Relaxed crystal structures

V4O9 (Cm), relaxed in r2SCAN:
{"group": "Cm", "cell": {"a": 11.865, "b": 3.672, "c": 6.602, "beta": 108.89}, "sites": [["V", "2a", 0.9769, 0, 0.2226], ["V", "2a", 0.2792, 0, 0.214], ["V", "2a", 0.0482, 0, 0.7992], ["V", "2a", 0.7437, 0, 0.7694], ["O", "2a", 0.0133, 0, 0.4866], ["O", "2a", 0.3267, 0, 0.4641], ["O", "2a", 0.4428, 0, 0.1755], ["O", "2a", 0.7978, 0, 0.1482], ["O", "2a", 0.1132, 0, 0.1348], ["O", "2a", 0.6926, 0, 0.5194], ["O", "2a", 0.5773, 0, 0.809], ["O", "2a", 0.2251, 0, 0.8387], ["O", "2a", 0.901, 0, 0.8436]]}

V3O7 (Cm), relaxed in r2SCAN:
{"group": "Cm", "cell": {"a": 11.777, "b": 3.659, "c": 10.416, "beta": 100.92}, "sites": [["V", "2a", 0.9545, 0, 0.139], ["V", "2a", 0.2517, 0, 0.1267], ["V", "2a", 0.0395, 0, 0.851], ["V", "2a", 0.7438, 0, 0.8511], ["V", "2a", 0.9751, 0, 0.498], ["V", "2a", 0.6685, 0, 0.4673], ["O", "2a", 0.9685, 0, 0.2986], ["O", "2a", 0.2811, 0, 0.2791], ["O", "2a", 0.4183, 0, 0.1039], ["O", "2a", 0.7779, 0, 0.0845], ["O", "2a", 0.0939, 0, 0.0856], ["O", "2a", 0.5805, 0, 0.8749], ["O", "2a", 0.22, 0, 0.8914], ["O", "2a", 0.9058, 0, 0.9001], ["O", "2a", 0.0064, 0, 0.6907], ["O", "2a", 0.7297, 0, 0.6966], ["O", "2a", 0.6387, 0, 0.3145], ["O", "2a", 0.833, 0, 0.4888], ["O", "2a", 0.1542, 0, 0.5036], ["O", "2a", 0.515, 0, 0.5031]]}

V6O13 (Cm), relaxed in r2SCAN:
{"group": "Cm", "cell": {"a": 11.715, "b": 3.65, "c": 11.598, "beta": 117.2}, "sites": [["V", "2a", 0.1353, 0, 0.1363], ["V", "2a", 0.8372, 0, 0.1395], ["V", "2a", 0.8844, 0, 0.8783], ["V", "2a", 0.1677, 0, 0.8476], ["V", "2a", 1.0047, 0, 0.4922], ["V", "2a", 0.7299, 0, 0.5389], ["O", "2a", 0.1875, 0, 0.2872], ["O", "2a", 0.9247, 0, 0.2973], ["O", "2a", 0.6599, 0, 0.1102], ["O", "2a", 0.2906, 0, 0.0993], ["O", "2a", 0.9623, 0, 0.0762], ["O", "2a", 0.3465, 0, 0.8779], ["O", "2a", 0.7185, 0, 0.8971], ["O", "2a", 0.042, 0, 0.9032], ["O", "2a", 0.8112, 0, 0.7012], ["O", "2a", 0.0839, 0, 0.6889], ["O", "2a", 0.8447, 0, 0.4894], ["O", "2a", 0.1846, 0, 0.5145], ["O", "2a", 0.5391, 0, 0.491]]}

V6O13 (Cm), relaxed in r2SCAN:
{"group": "Cm", "cell": {"a": 11.751, "b": 3.653, "c": 10.36, "beta": 98.71}, "sites": [["V", "2a", 0.9541, 0, 0.137], ["V", "2a", 0.2485, 0, 0.1316], ["V", "2a", 0.0436, 0, 0.8493], ["V", "2a", 0.7502, 0, 0.8703], ["V", "2a", 0.9995, 0, 0.4914], ["V", "2a", 0.7094, 0, 0.5316], ["O", "2a", 0.9826, 0, 0.2978], ["O", "2a", 0.2557, 0, 0.2842], ["O", "2a", 0.4146, 0, 0.1114], ["O", "2a", 0.7726, 0, 0.0838], ["O", "2a", 0.0885, 0, 0.0838], ["O", "2a", 0.5834, 0, 0.8767], ["O", "2a", 0.2193, 0, 0.8964], ["O", "2a", 0.9089, 0, 0.9039], ["O", "2a", 0.0152, 0, 0.6886], ["O", "2a", 0.7411, 0, 0.7031], ["O", "2a", 0.8443, 0, 0.4904], ["O", "2a", 0.1724, 0, 0.5126], ["O", "2a", 0.5344, 0, 0.4917]]}

Ag2V4O11 (C2/m), relaxed in r2SCAN:
{"group": "C2/m", "cell": {"a": 15.639, "b": 3.525, "c": 9.519, "beta": 127.11}, "sites": [["Ag", "4i", 0.5745, 0, 0.3707], ["V", "4i", 0.83, 0, 0.2169], ["V", "4i", 0.8594, 0, 0.8735], ["O", "2a", 0, 0, 0], ["O", "4i", 0.8837, 0, 0.4266], ["O", "4i", 0.825, 0, 0.6761], ["O", "4i", 0.7217, 0, 0.8517], ["O", "4i", 0.9302, 0, 0.2017], ["O", "4i", 0.6609, 0, 0.0984]]}
